Relaxed surfaces of ZrMgSb2 (R-3m)

Miller indices refer to the conventional cell with roughly a = 4.1 Å, c = 20.6 Å. A slab's termination, or an adsorbate's site, needn't be the most stable one. Unless it was free, the lattice is the bulk crystal's, which may come from another functional.

A (10-14) slab (3 Mg, 6 Sb and 3 Zr atoms), relaxed in r2SCAN:
12
Lattice="4.1205 0 0 0 8.4809 0 0 0 20.9303" pbc="T T F"
Sb 0 4.334 7.339
Mg 2.06 2.215 7.547
Sb 0 8.455 7.459
Zr 2.06 6.358 7.768
Sb 2.06 2.095 10.366
Zr 0 0 10.465
Mg 0 4.24 10.465
Sb 2.06 6.386 10.565
Zr 2.06 2.123 13.162
Mg 2.06 6.266 13.383
Sb 0 0.026 13.472
Sb 0 4.147 13.592

A (10-14) slab with H added as an adsorbate (1 H, 6 Mg, 12 Sb and 6 Zr atoms), relaxed in r2SCAN with the first 16 atoms held:
25
Lattice="8.2409 0 0 0 8.4809 0 0 0 20.9303" pbc="T T F"
Sb 0 4.334 6.089
Sb 4.12 4.334 6.089
Sb 0 8.455 6.209
Sb 4.12 8.455 6.209
Mg 2.06 2.215 6.297
Mg 6.181 2.215 6.297
Zr 2.06 6.358 6.518
Zr 6.181 6.358 6.518
Sb 2.06 2.095 9.116
Sb 6.181 2.095 9.116
Zr 0 0 9.215
Zr 4.12 0 9.215
Mg 0 4.24 9.215
Mg 4.12 4.24 9.215
Sb 2.06 6.386 9.315
Sb 6.181 6.386 9.315
Zr 6.181 1.977 11.928
Zr 2.06 2.292 12.085
Mg 2.06 6.219 12.148
Mg 6.181 6.384 12.138
Sb 0.04 0.016 12.189
Sb 4.08 0.016 12.189
Sb 4.231 4.192 12.304
Sb 8.131 4.192 12.304
H 2.06 1.5 13.753

A (10-14) slab with H added as an adsorbate (1 H, 6 Mg, 12 Sb and 6 Zr atoms), relaxed in r2SCAN with the first 16 atoms held:
25
Lattice="8.2409 0 0 0 8.4809 0 0 0 20.9303" pbc="T T F"
Sb 0 4.334 6.089
Sb 4.12 4.334 6.089
Sb 0 8.455 6.209
Sb 4.12 8.455 6.209
Mg 2.06 2.215 6.297
Mg 6.181 2.215 6.297
Zr 2.06 6.358 6.518
Zr 6.181 6.358 6.518
Sb 2.06 2.095 9.116
Sb 6.181 2.095 9.116
Zr 0 0 9.215
Zr 4.12 0 9.215
Mg 0 4.24 9.215
Mg 4.12 4.24 9.215
Sb 2.06 6.386 9.315
Sb 6.181 6.386 9.315
Zr 2.013 1.994 11.919
Zr 6.038 2.104 11.898
Mg 6.018 5.956 12.104
Mg 1.954 6.123 12.106
Sb 4.103 8.367 12.201
Sb 8.022 8.386 12.223
Sb 8.18 4.019 12.337
Sb 3.976 4.037 12.436
H 1.172 0.781 13.234

A (10-14) slab with CO added as an adsorbate (1 C, 6 Mg, 1 O, 12 Sb and 6 Zr atoms), relaxed in r2SCAN with the first 16 atoms held:
26
Lattice="8.2409 0 0 0 8.4809 0 0 0 20.9303" pbc="T T F"
Sb 0 4.334 6.089
Sb 4.12 4.334 6.089
Sb 0 8.455 6.209
Sb 4.12 8.455 6.209
Mg 2.06 2.215 6.297
Mg 6.181 2.215 6.297
Zr 2.06 6.358 6.518
Zr 6.181 6.358 6.518
Sb 2.06 2.095 9.116
Sb 6.181 2.095 9.116
Zr 0 0 9.215
Zr 4.12 0 9.215
Mg 0 4.24 9.215
Mg 4.12 4.24 9.215
Sb 2.06 6.386 9.315
Sb 6.181 6.386 9.315
Zr 2.06 1.978 11.907
Zr 6.181 2.336 11.977
Mg 6.181 6.199 12.139
Sb 4.195 0.026 12.221
Sb 8.167 0.026 12.221
Mg 2.06 6.375 12.17
Sb 0.107 4.167 12.384
Sb 4.013 4.167 12.384
C 6.181 1.832 14.219
O 6.181 1.603 15.334

A (10-14) slab with CO added as an adsorbate (1 C, 6 Mg, 1 O, 12 Sb and 6 Zr atoms), relaxed in r2SCAN with the first 16 atoms held:
26
Lattice="8.2409 0 0 0 8.4809 0 0 0 20.9303" pbc="T T F"
Sb 0 4.334 6.089
Sb 4.12 4.334 6.089
Sb 0 8.455 6.209
Sb 4.12 8.455 6.209
Mg 2.06 2.215 6.297
Mg 6.181 2.215 6.297
Zr 2.06 6.358 6.518
Zr 6.181 6.358 6.518
Sb 2.06 2.095 9.116
Sb 6.181 2.095 9.116
Zr 0 0 9.215
Zr 4.12 0 9.215
Mg 0 4.24 9.215
Mg 4.12 4.24 9.215
Sb 2.06 6.386 9.315
Sb 6.181 6.386 9.315
Zr 2.104 2.046 12.091
Zr 6.496 2.081 12.058
Sb 8.231 4.448 12.071
Mg 5.849 6.236 12.124
Sb 8.221 8.091 12.092
Sb 4.181 0.072 12.232
Mg 2.366 6.232 12.157
Sb 4.174 3.988 12.368
C 0.01 2.111 13.258
O 1.045 2.062 13.964
